Relaxed crystal structures

CdZnGe2As4 (I-4), relaxed in HSE06:
{"group": "I-4", "cell": {"a": 5.837, "c": 11.284}, "sites": [["Cd", "2a", 0, 0, 0], ["Zn", "2c", 0, 0.5, 0.25], ["Ge", "2b", 0, 0, 0.5], ["Ge", "2d", 0, 0.5, 0.75], ["As", "8g", 0.2332, 0.2396, 0.6295]]}

MgCd2ZnSb4 (Pc), relaxed in HSE06:
{"group": "Pc", "cell": {"a": 6.373, "b": 8.23, "c": 8.52, "beta": 90.15}, "sites": [["Mg", "2a", 0.456, 0.8569, 0.867], ["Cd", "2a", 0.5437, 0.6205, 0.1388], ["Zn", "2a", 0.0289, 0.6397, 0.3727], ["Cd", "2a", 0.9484, 0.878, 0.6406], ["Sb", "2a", 0.1336, 0.8099, 0.1134], ["Sb", "2a", 0.8606, 0.6601, 0.897], ["Sb", "2a", 0.3431, 0.6797, 0.5934], ["Sb", "2a", 0.6385, 0.8293, 0.3957]]}

Ru2ZnGa4Ge (P42/m), relaxed in HSE06:
{"group": "P4_2/m", "cell": {"a": 6.438, "c": 6.726}, "sites": [["Zn", "2a", 0, 0, 0], ["Ge", "2b", 0.5, 0.5, 0], ["Ru", "4j", 0.3513, 0.8311, 0], ["Ga", "8k", 0.1438, 0.6681, 0.2652]]}

Ru2ZnIn4Sn (P42/m), relaxed in HSE06:
{"group": "P4_2/m", "cell": {"a": 6.84, "c": 7.366}, "sites": [["Zn", "2a", 0, 0, 0], ["Sn", "2b", 0.5, 0.5, 0], ["Ru", "4j", 0.3474, 0.839, 0], ["In", "8k", 0.1433, 0.674, 0.2648]]}

Ir2HgZnIn4 (P42/m), relaxed in HSE06:
{"group": "P4_2/m", "cell": {"a": 6.954, "c": 7.192}, "sites": [["Zn", "2a", 0, 0, 0], ["Hg", "2b", 0.5, 0.5, 0], ["Ir", "4j", 0.3367, 0.8536, 0], ["In", "8k", 0.1574, 0.666, 0.2671]]}

Rh2HgZnIn4 (P42/m), relaxed in HSE06:
{"group": "P4_2/m", "cell": {"a": 6.95, "c": 7.103}, "sites": [["Zn", "2a", 0, 0, 0], ["Hg", "2b", 0.5, 0.5, 0], ["Rh", "4j", 0.3395, 0.8552, 0], ["In", "8k", 0.1568, 0.6661, 0.2652]]}

HgCd2ZnSb4 (P21), relaxed in HSE06:
{"group": "P2_1", "cell": {"a": 8.526, "b": 6.52, "c": 8.145, "beta": 89.92}, "sites": [["Hg", "2a", 0.8443, 0.456, 0.8804], ["Cd", "2a", 0.122, 0.5617, 0.637], ["Zn", "2a", 0.3714, 0.0512, 0.6389], ["Cd", "2a", 0.6341, 0.973, 0.8746], ["Sb", "2a", 0.1129, 0.1479, 0.8153], ["Sb", "2a", 0.8955, 0.8788, 0.6743], ["Sb", "2a", 0.5947, 0.3723, 0.658], ["Sb", "2a", 0.398, 0.6587, 0.8151]]}

HgCd2ZnSb4 (P21), relaxed in r2SCANh:
{"group": "P2_1", "cell": {"a": 8.493, "b": 6.534, "c": 8.11, "beta": 89.79}, "sites": [["Hg", "2a", 0.8411, 0.456, 0.8801], ["Cd", "2a", 0.1203, 0.5583, 0.6405], ["Zn", "2a", 0.3723, 0.046, 0.6408], ["Cd", "2a", 0.6341, 0.9733, 0.8719], ["Sb", "2a", 0.1142, 0.1464, 0.8153], ["Sb", "2a", 0.8967, 0.879, 0.6729], ["Sb", "2a", 0.5929, 0.3704, 0.6565], ["Sb", "2a", 0.3976, 0.6577, 0.8164]]}

HgCd2ZnAs4 (P21), relaxed in HSE06:
{"group": "P2_1", "cell": {"a": 7.972, "b": 6.049, "c": 7.669, "beta": 89.82}, "sites": [["Hg", "2a", 0.8354, 0.456, 0.8891], ["Cd", "2a", 0.1274, 0.5561, 0.6283], ["Zn", "2a", 0.3674, 0.0441, 0.6306], ["Cd", "2a", 0.6411, 0.9673, 0.8843], ["As", "2a", 0.1082, 0.1347, 0.8065], ["As", "2a", 0.9056, 0.8805, 0.6829], ["As", "2a", 0.5866, 0.3743, 0.6638], ["As", "2a", 0.4063, 0.6482, 0.8058]]}

HgCd2ZnSb4 (Pc), relaxed in HSE06:
{"group": "Pc", "cell": {"a": 8.149, "b": 8.516, "c": 6.491, "beta": 90.28}, "sites": [["Hg", "2a", 0.125, 0.6064, 0.445], ["Cd", "2a", 0.8798, 0.8778, 0.5409], ["Zn", "2a", 0.381, 0.8729, 0.9779], ["Cd", "2a", 0.6162, 0.6098, 0.0815], ["Sb", "2a", 0.0813, 0.857, 0.1412], ["Sb", "2a", 0.9175, 0.6508, 0.8741], ["Sb", "2a", 0.4185, 0.6598, 0.66], ["Sb", "2a", 0.5572, 0.8693, 0.3731]]}

MgCd2ZnSb4 (P21), relaxed in HSE06:
{"group": "P2_1", "cell": {"a": 8.53, "b": 6.364, "c": 8.237, "beta": 88.56}, "sites": [["Mg", "2a", 0.8601, 0.456, 0.8644], ["Cd", "2a", 0.1381, 0.5398, 0.6235], ["Zn", "2a", 0.3754, 0.0608, 0.6362], ["Cd", "2a", 0.6335, 0.9795, 0.874], ["Sb", "2a", 0.116, 0.1441, 0.8226], ["Sb", "2a", 0.9031, 0.8641, 0.6842], ["Sb", "2a", 0.6, 0.372, 0.6576], ["Sb", "2a", 0.3972, 0.6621, 0.8143]]}

HgCd2ZnSb4 (I212121), relaxed in HSE06:
{"group": "I2_12_12_1", "cell": {"a": 6.434, "b": 6.415, "c": 31.391}, "sites": [["Hg", "4a", 0.6831, 0, 0.25], ["Cd", "4b", 0.25, 0.9383, 0], ["Zn", "4c", 0, 0.25, 0.1263], ["Cd", "4c", 0, 0.25, 0.6244], ["Sb", "8d", 0.3364, 0.3966, 0.1668], ["Sb", "8d", 0.1443, 0.9165, 0.0833]]}
